Relaxed surfaces of Sc3Ni2 (P-1)

Miller indices refer to the conventional cell with roughly a = 6.9 Å, b = 6.5 Å, c = 6.8 Å, alpha = 71.6°, beta = 72.7°, gamma = 72.6°. A slab's termination, or an adsorbate's site, needn't be the most stable one. Unless it was free, the lattice is the bulk crystal's, which may come from another functional.

A (001) slab (12 Ni and 18 Sc atoms), relaxed in r2SCAN:
30
Lattice="6.7543 0 0 -2.0398 6.6011 0 0 0 25.9638" pbc="T T F"
Sc 3.184 0.014 7.718
Ni -0.787 4.865 7.668
Sc 1.226 3.241 8.013
Sc 6.596 0.185 8.675
Sc 4.473 3.119 8.993
Ni 2.586 5.097 9.194
Ni 2.216 1.418 9.485
Ni -0.111 2.305 10.113
Sc -0.044 5.107 10.069
Sc 4.295 0.518 10.928
Ni 4.222 5.17 10.945
Sc 2.229 3.388 11.219
Sc 0.769 0.641 11.978
Sc 5.54 3.27 12.358
Ni 0.797 5.473 12.513
Ni 1.142 3.181 13.451
Sc 3.153 5.384 13.605
Sc 3.209 1.412 13.986
Sc -0.291 5.266 14.745
Sc -0.317 1.535 15.036
Ni 4.471 3.485 15.019
Sc 1.983 3.548 15.894
Ni 2.05 6.35 15.851
Ni 1.763 0.635 16.479
Ni -0.647 3.557 16.769
Sc 4.22 5.535 16.97
Sc 4.137 1.868 17.288
Sc 0.713 5.414 17.951
Sc 0.795 2.039 18.245
Ni 2.726 3.79 18.296

A (001) slab (12 Ni and 18 Sc atoms), relaxed in r2SCAN:
30
Lattice="6.562 0 0 -2.0649 6.4309 0 0 0 26.6325" pbc="T T F"
Ni -0.758 4.688 7.683
Sc 1.136 6.415 7.757
Sc 1.236 3.106 8.066
Sc 6.497 0.128 8.747
Sc 4.429 3.01 9.125
Ni 2.574 4.914 9.298
Ni 2.268 1.347 9.63
Sc 0.045 4.984 10.172
Ni 0.052 2.206 10.317
Ni 4.18 5.05 11.144
Sc 4.381 0.496 11.201
Sc 2.306 3.337 11.492
Sc 0.983 0.592 12.298
Sc -0.937 3.278 12.657
Ni 0.926 5.376 12.779
Ni 1.39 3.128 13.853
Sc 3.253 5.226 13.976
Sc 3.397 1.481 14.334
Sc 0.01 5.167 15.141
Sc -0.001 1.577 15.431
Ni 4.698 3.454 15.488
Ni 2.264 6.298 16.316
Sc 2.271 3.52 16.461
Ni 2.112 0.726 17.002
Ni -0.258 3.591 17.335
Sc 4.449 5.495 17.507
Sc 4.446 1.946 17.885
Sc 1.08 5.398 18.567
Sc 1.18 2.089 18.876
Ni 3.074 3.816 18.95

A (111) slab (18 Ni and 27 Sc atoms), relaxed in r2SCAN with the first 15 atoms held:
45
Lattice="7.8473 0 0 -3.7196 6.983 0 0 0 28.6288" pbc="T T F"
Sc 4.087 2.144 12.382
Sc 5.086 5.006 13.448
Sc 1.195 1.414 13.49
Sc 2.304 6.848 13.487
Ni 6.356 2.499 13.896
Ni 2.729 3.859 13.899
Ni -0.441 6.874 13.882
Sc 0.283 4.422 14.231
Sc 4.13 2.011 15.464
Ni 1.684 2.574 15.796
Ni -1.943 3.934 15.799
Ni 1.134 6.541 15.813
Sc -0.673 1.426 16.247
Sc 3.218 5.019 16.204
Sc -1.611 6.568 16.207
Sc -3.645 6.955 7.448
Sc 1.098 2.847 8.665
Sc -1.776 4.664 8.745
Sc 1.235 6.318 8.7
Ni 2.201 0.338 8.928
Ni 3.366 4.852 8.87
Ni 6.622 1.611 8.956
Sc 4.095 2.297 9.25
Sc -3.649 6.861 10.491
Ni 5.446 0.439 10.891
Ni 1.842 1.827 10.869
Ni 4.872 4.373 10.895
Sc -0.858 2.88 11.297
Sc 2.16 4.441 11.268
Sc -0.63 6.279 11.323
Sc 0.332 4.293 17.27
Sc 5.065 0.148 18.381
Sc 2.239 2.006 18.398
Sc 5.29 3.601 18.372
Ni -0.494 2.018 18.838
Ni 2.651 4.626 18.832
Ni -1.055 6.084 18.852
Sc 4.343 6.564 19.474
Sc 0.364 4.212 20.275
Ni -2.117 4.538 20.638
Ni 1.285 1.862 20.687
Ni 1.912 6.261 20.66
Sc 3.103 0.127 21.111
Sc 6.262 1.824 21.075
Sc 3.334 3.746 21.111

A (10-1) slab (36 Ni and 54 Sc atoms), relaxed in r2SCAN:
90
Lattice="10.4247 0 0 -2.9567 12.7867 0 0 0 27.0642" pbc="T T F"
Sc 7.374 3.764 7.682
Sc 5.999 10.381 7.652
Sc 0.524 1.03 7.898
Sc 7.17 0.405 8.292
Sc 4.305 2.116 8.466
Sc 6.019 6.791 8.592
Ni 7.662 8.781 8.552
Sc 2.965 8.483 8.696
Ni 8.946 2.111 8.883
Ni 0.798 6.826 9.052
Ni 2.489 0.461 9.238
Ni 5.477 4.335 9.192
Ni 4.078 10.762 9.174
Sc 2.968 5.169 9.318
Ni 6.376 12.252 9.273
Sc 1.504 11.417 9.366
Sc -0.182 4.353 9.494
Sc -1.763 10.957 9.613
Ni 1.988 2.732 9.834
Ni 7.782 5.198 9.767
Ni 0.625 9.027 9.955
Ni 5.387 0.737 10.433
Sc -1.564 7.497 10.39
Ni 4.131 7.171 10.524
Sc 5.935 9.293 10.507
Sc 7.282 2.723 10.666
Sc 0.012 1.256 10.835
Sc 4.271 3.116 11.336
Sc 4.559 12.211 11.266
Sc 5.979 5.715 11.526
Sc 1.369 6.896 11.451
Sc 2.963 9.519 11.546
Sc 2.943 0.346 11.635
Ni 3.351 5.466 12.152
Ni 1.914 11.712 12.235
Sc 1.418 3.623 12.427
Sc -0.11 9.8 12.374
Sc 8.873 5.07 12.534
Sc 7.397 11.482 12.763
Ni 5.146 9.992 12.988
Ni 6.699 3.59 13.14
Ni -0.502 7.388 13.215
Ni 1.018 1.032 13.367
Sc 5.757 1.121 13.366
Sc 7.477 8.288 13.441
Sc 4.238 7.515 13.623
Sc 8.915 1.895 13.698
Ni 3.23 1.983 13.697
Ni 1.793 8.414 13.849
Ni 5.016 12.212 13.924
Ni 6.57 5.811 14.076
Sc 4.319 4.321 14.301
Sc 2.843 10.733 14.53
Sc -0.127 12.18 14.637
Sc 1.401 6.002 14.691
Ni -0.623 4.09 14.83
Ni -2.06 10.337 14.913
Sc 1.305 2.669 15.429
Sc 8.753 6.284 15.518
Sc 5.737 10.087 15.538
Sc -0.078 8.906 15.613
Sc 7.445 12.686 15.728
Sc 7.157 3.591 15.798
Sc 4.236 1.76 16.229
Sc 7.39 0.292 16.398
Ni 7.585 8.631 16.54
Ni 9.285 2.278 16.631
Sc 5.781 6.509 16.558
Sc 2.855 8.305 16.674
Ni 0.666 6.776 17.109
Ni 2.259 0.284 17.23
Ni 3.934 10.604 17.297
Sc 3.054 4.845 17.451
Sc 1.473 11.449 17.57
Sc -0.213 4.385 17.698
Sc -1.677 10.633 17.746
Ni 1.759 2.555 17.826
Ni 5.34 3.55 17.791
Ni 7.638 5.04 17.89
Ni 6.239 11.467 17.872
Ni 0.494 8.977 18.012
Ni 5.727 0.904 18.182
Sc -1.674 7.319 18.368
Ni 4.054 7.021 18.512
Sc 5.697 9.012 18.472
Sc -0.057 0.9 18.598
Sc 7.502 2.611 18.772
Sc 3.724 1.985 19.167
Sc 5.717 5.422 19.412
Sc 4.342 12.039 19.382

A (20-1) slab (30 Ni and 45 Sc atoms), relaxed in r2SCAN:
75
Lattice="6.562 0 0 0.2 15.8492 0 0 0 26.7241" pbc="T T F"
Sc 0.094 3.536 7.513
Ni 0.175 6.201 7.842
Sc 4.605 12.175 7.916
Ni 2.485 13.625 7.93
Sc 1.037 0.105 7.952
Sc 4.248 5.716 8.019
Sc 5.554 8.653 8.031
Ni 3.384 9.944 8.031
Sc 3.364 2.639 8.368
Sc 1.306 11.311 8.634
Sc 4.566 15.262 8.624
Sc 2.076 7.856 8.695
Ni 1.871 4.819 8.775
Ni 0.172 13.692 8.808
Ni 5.729 1.631 8.874
Ni 5.192 3.959 9.673
Ni 2.54 0.616 10.022
Ni 4.379 7.739 10.001
Sc 6.499 6.138 10.304
Sc 2.493 13.643 10.366
Sc 0.98 2.854 10.511
Sc 3.587 10.225 10.502
Sc 0.25 15.713 10.85
Sc 3.155 5.351 10.974
Sc 0.158 9.453 11.078
Sc 5.8 12.745 11.064
Sc 4.377 1.989 11.239
Ni 2.211 7.862 11.231
Ni 4.325 15.104 11.426
Ni 1.512 11.64 11.59
Sc 4.542 7.764 12.66
Ni 0.074 1.806 12.833
Ni 4.885 10.579 12.77
Ni 1.105 13.88 12.795
Sc 2.292 0.273 13.042
Sc 5.605 4.318 12.98
Sc 1.272 6.782 13.364
Sc 2.349 9.819 13.362
Sc 3.425 12.855 13.36
Sc 2.205 3.515 13.682
Sc 5.654 15.32 13.745
Ni 4.423 1.982 13.891
Ni 3.592 5.757 13.929
Ni 6.374 9.059 13.954
Sc 0.155 11.873 14.064
Ni 3.185 7.997 15.134
Ni 0.372 4.533 15.298
Sc 0.121 1.799 15.485
Ni 2.486 11.776 15.493
Sc 4.539 10.185 15.646
Sc 5.46 6.892 15.66
Sc 1.542 14.286 15.75
Sc 4.447 3.925 15.874
Sc 3.517 0.934 16.213
Sc 1.11 9.413 16.222
Sc 2.204 5.994 16.358
Sc 4.76 13.499 16.42
Ni 1.957 3.172 16.702
Ni 0.318 11.898 16.723
Ni 6.068 15.679 17.051
Ni 5.331 2.157 17.85
Ni 4.525 5.946 17.916
Ni 2.826 14.818 17.949
Sc 2.621 11.781 18.029
Sc 0.131 4.375 18.1
Sc 3.391 8.327 18.09
Sc 1.134 1.149 18.356
Ni 1.313 9.694 18.693
Sc 5.705 10.984 18.693
Sc 0.45 13.922 18.705
Sc 3.46 3.683 18.772
Ni 2.213 6.012 18.794
Sc 6.654 7.463 18.808
Ni 4.522 13.436 18.882
Sc 4.403 0.252 19.211
